Relaxed surfaces of Bi2Si3O9 (P63/m)

Miller indices refer to the conventional cell with roughly a = 6.8 Å, c = 9.5 Å. A slab's termination, or an adsorbate's site, needn't be the most stable one. Unless it was free, the lattice is the bulk crystal's, which may come from another functional.

A (10-10) slab (8 Bi, 36 O and 12 Si atoms), relaxed in r2SCAN+rVV10:
56
Lattice="6.8073 0 0 0 9.4105 0 0 0 25.2653" pbc="T T F"
O 4.635 5.683 7.336
O 4.635 8.433 7.336
O 1.476 1.034 7.671
O 1.476 3.672 7.671
Bi 6.756 5.107 7.979
Si 4.174 7.058 8.003
Bi 6.756 9.009 7.979
O 3.744 2.353 8.242
Si 2.094 2.353 8.333
O 2.571 7.058 8.531
O 5.867 1.002 9.267
Si 4.963 2.353 9.291
O 5.867 3.703 9.267
O 5.048 7.058 9.465
O 1.834 2.353 10
Si 1.827 7.058 9.984
O 0.871 5.732 10.078
O 0.871 8.384 10.078
O 4.379 2.353 10.832
Si 4.611 7.058 11.007
O 2.964 7.058 11.155
Si 2.824 2.353 11.3
Bi 0.002 0.285 11.694
Bi 0.002 4.421 11.694
O 5.08 5.717 11.772
O 5.08 8.399 11.772
O 2.466 1.015 12.145
O 2.466 3.69 12.145
O 0.938 5.72 13.121
O 0.938 8.395 13.121
O 5.131 1.012 13.494
O 5.131 3.693 13.494
Bi 3.402 4.99 13.572
Bi 3.402 9.126 13.572
Si 0.58 7.058 13.966
O 0.44 2.353 14.11
Si 5.6 2.353 14.258
O 5.832 7.058 14.434
O 2.532 1.027 15.187
O 2.532 3.679 15.187
Si 1.576 2.353 15.281
O 1.57 7.058 15.265
O 5.163 2.353 15.8
O 4.344 5.707 15.998
Si 5.248 7.058 15.974
O 4.344 8.408 15.998
O 0.833 2.353 16.735
Si 1.309 7.058 16.932
O 6.467 7.058 17.023
Bi 3.455 0.401 17.286
Si 6.037 2.353 17.263
Bi 3.455 4.304 17.286
O 1.928 5.739 17.594
O 1.928 8.377 17.594
O 5.576 0.978 17.929
O 5.576 3.728 17.929

A (10-10) slab (12 Bi, 54 O and 18 Si atoms), relaxed in r2SCAN+rVV10 with the first 40 atoms held:
84
Lattice="6.8073 0 0 0 9.4105 0 0 0 31.1606" pbc="T T F"
Bi 0 0.285 11.65
Bi 0 4.421 11.65
O 5.089 5.713 11.676
O 5.089 8.403 11.676
O 2.523 1.007 12.14
O 2.523 3.698 12.14
O 0.881 5.713 13.125
O 0.881 8.403 13.125
O 5.122 1.007 13.59
O 5.122 3.698 13.59
Bi 3.404 4.99 13.615
Bi 3.404 9.126 13.615
Si 0.502 7.058 13.925
O 0.453 2.353 14.117
Si 5.625 2.353 14.318
O 5.766 7.058 14.456
O 2.567 1.007 15.116
O 2.567 3.698 15.116
Si 1.684 2.353 15.187
O 1.494 7.058 15.241
O 5.313 2.353 15.92
O 4.241 5.713 16.045
Si 5.123 7.058 15.973
O 4.241 8.403 16.045
O 1.041 2.353 16.704
Si 1.183 7.058 16.842
O 6.354 7.058 17.044
Si 6.306 2.353 17.236
Bi 3.404 0.285 17.545
Bi 3.404 4.421 17.545
O 1.686 5.713 17.571
O 1.686 8.403 17.571
O 5.926 1.007 18.035
O 5.926 3.698 18.035
O 4.285 5.713 19.021
O 4.285 8.403 19.021
O 1.718 1.007 19.485
O 1.718 3.698 19.485
Bi 0 4.99 19.511
Bi 0 9.126 19.511
O 4.628 5.681 7.275
O 4.628 8.435 7.275
O 1.479 1.034 7.676
O 1.479 3.672 7.676
Bi 6.749 5.105 7.945
Si 4.165 7.058 7.939
Bi 6.749 9.01 7.945
O 3.748 2.353 8.237
Si 2.098 2.353 8.339
O 2.561 7.058 8.479
O 5.874 1 9.245
O 5.874 3.705 9.245
Si 4.971 2.353 9.278
O 5.047 7.058 9.392
Si 1.83 7.058 9.941
O 1.856 2.353 10.009
O 0.872 5.731 10.048
O 0.872 8.385 10.048
O 4.414 2.353 10.827
Si 4.61 7.058 10.937
O 2.967 7.058 11.102
Si 2.858 2.353 11.306
Si 3.949 7.058 19.854
O 3.84 2.353 20.059
Si 2.197 2.353 20.223
O 2.394 7.058 20.334
O 5.935 1.025 21.112
O 5.935 3.68 21.112
Si 4.978 2.353 21.22
O 4.951 7.058 21.152
O 1.76 2.353 21.769
O 0.933 5.706 21.916
Si 1.836 7.058 21.883
O 0.933 8.41 21.916
O 4.247 2.353 22.681
Si 4.709 7.058 22.822
O 3.06 7.058 22.924
Bi 0.058 0.4 23.215
Si 2.642 2.353 23.222
Bi 0.058 4.305 23.215
O 5.329 5.739 23.485
O 5.329 8.377 23.485
O 2.18 0.976 23.886
O 2.18 3.73 23.886
